Relaxed structures: Y4Bi3

One point defect at a time was put into Y4Bi3: Bi-on-Y antisite; Bi interstitial. The perfect cell has 28 atoms. Its lattice was held, and the atoms relaxed.

A neutral Bi-on-Y antisite in Y4Bi3 (I-43d), 28-atom cell, relaxed in r2SCAN:
{"group": "R3", "cell": {"a": 13.259, "c": 16.239}, "sites": [["Bi", "3a", 0, 0, 0.1587], ["Bi", "9b", 0.1501, 0.437, 0.6986], ["Bi", "9b", 0.1648, 0.7179, 0.9687], ["Bi", "9b", 0.1668, 0.7064, 0.459], ["Bi", "9b", 0.1682, 0.4577, 0.2046], ["Y", "3a", 0, 0, 0.4252], ["Y", "3a", 0, 0, 0.6782], ["Y", "3a", 0, 0, 0.9402], ["Y", "9b", 0.0464, 0.4567, 0.0234], ["Y", "9b", 0.0496, 0.6043, 0.272], ["Y", "9b", 0.0526, 0.4519, 0.5236], ["Y", "9b", 0.0597, 0.8052, 0.116]]}

A neutral Bi-on-Y antisite in Y4Bi3 (I-43d), 28-atom cell, relaxed in PBEsol:
{"group": "R3", "cell": {"a": 13.097, "c": 16.041}, "sites": [["Bi", "3a", 0, 0, 0.1602], ["Bi", "9b", 0.153, 0.4407, 0.7003], ["Bi", "9b", 0.1658, 0.7057, 0.4588], ["Bi", "9b", 0.1665, 0.4574, 0.2056], ["Bi", "9b", 0.1679, 0.7174, 0.9664], ["Y", "3a", 0, 0, 0.4267], ["Y", "3a", 0, 0, 0.6773], ["Y", "3a", 0, 0, 0.9362], ["Y", "9b", 0.0471, 0.4569, 0.0244], ["Y", "9b", 0.0501, 0.6047, 0.2721], ["Y", "9b", 0.0524, 0.4509, 0.5239], ["Y", "9b", 0.0606, 0.7998, 0.115]]}

A neutral Bi interstitial in Y4Bi3 (I-43d), 28-atom cell, relaxed in r2SCAN:
{"group": "R3", "cell": {"a": 13.259, "c": 16.239}, "sites": [["Bi", "3a", 0, 0, 0.9042], ["Bi", "9b", 0.0393, 0.8303, 0.2118], ["Bi", "9b", 0.045, 0.2404, 0.974], ["Bi", "9b", 0.0519, 0.2203, 0.4582], ["Bi", "9b", 0.055, 0.8148, 0.6974], ["Y", "3a", 0, 0, 0.0835], ["Y", "3a", 0, 0, 0.3197], ["Y", "3a", 0, 0, 0.5447], ["Y", "3a", 0, 0, 0.7353], ["Y", "9b", 0.1136, 0.3819, 0.8145], ["Y", "9b", 0.1211, 0.7343, 0.0659], ["Y", "9b", 0.1311, 0.3911, 0.3079], ["Y", "9b", 0.1346, 0.7226, 0.5489]]}

A neutral Bi interstitial in Y4Bi3 (I-43d), 28-atom cell, relaxed in PBEsol:
{"group": "R3", "cell": {"a": 13.097, "c": 16.041}, "sites": [["Bi", "3a", 0, 0, 0.9057], ["Bi", "9b", 0.0391, 0.8293, 0.2126], ["Bi", "9b", 0.043, 0.2374, 0.9753], ["Bi", "9b", 0.0513, 0.221, 0.4573], ["Bi", "9b", 0.0556, 0.8155, 0.6956], ["Y", "3a", 0, 0, 0.0861], ["Y", "3a", 0, 0, 0.3206], ["Y", "3a", 0, 0, 0.5453], ["Y", "3a", 0, 0, 0.7358], ["Y", "9b", 0.1138, 0.3812, 0.8159], ["Y", "9b", 0.1205, 0.7338, 0.0658], ["Y", "9b", 0.1309, 0.3925, 0.3066], ["Y", "9b", 0.1322, 0.7213, 0.5475]]}
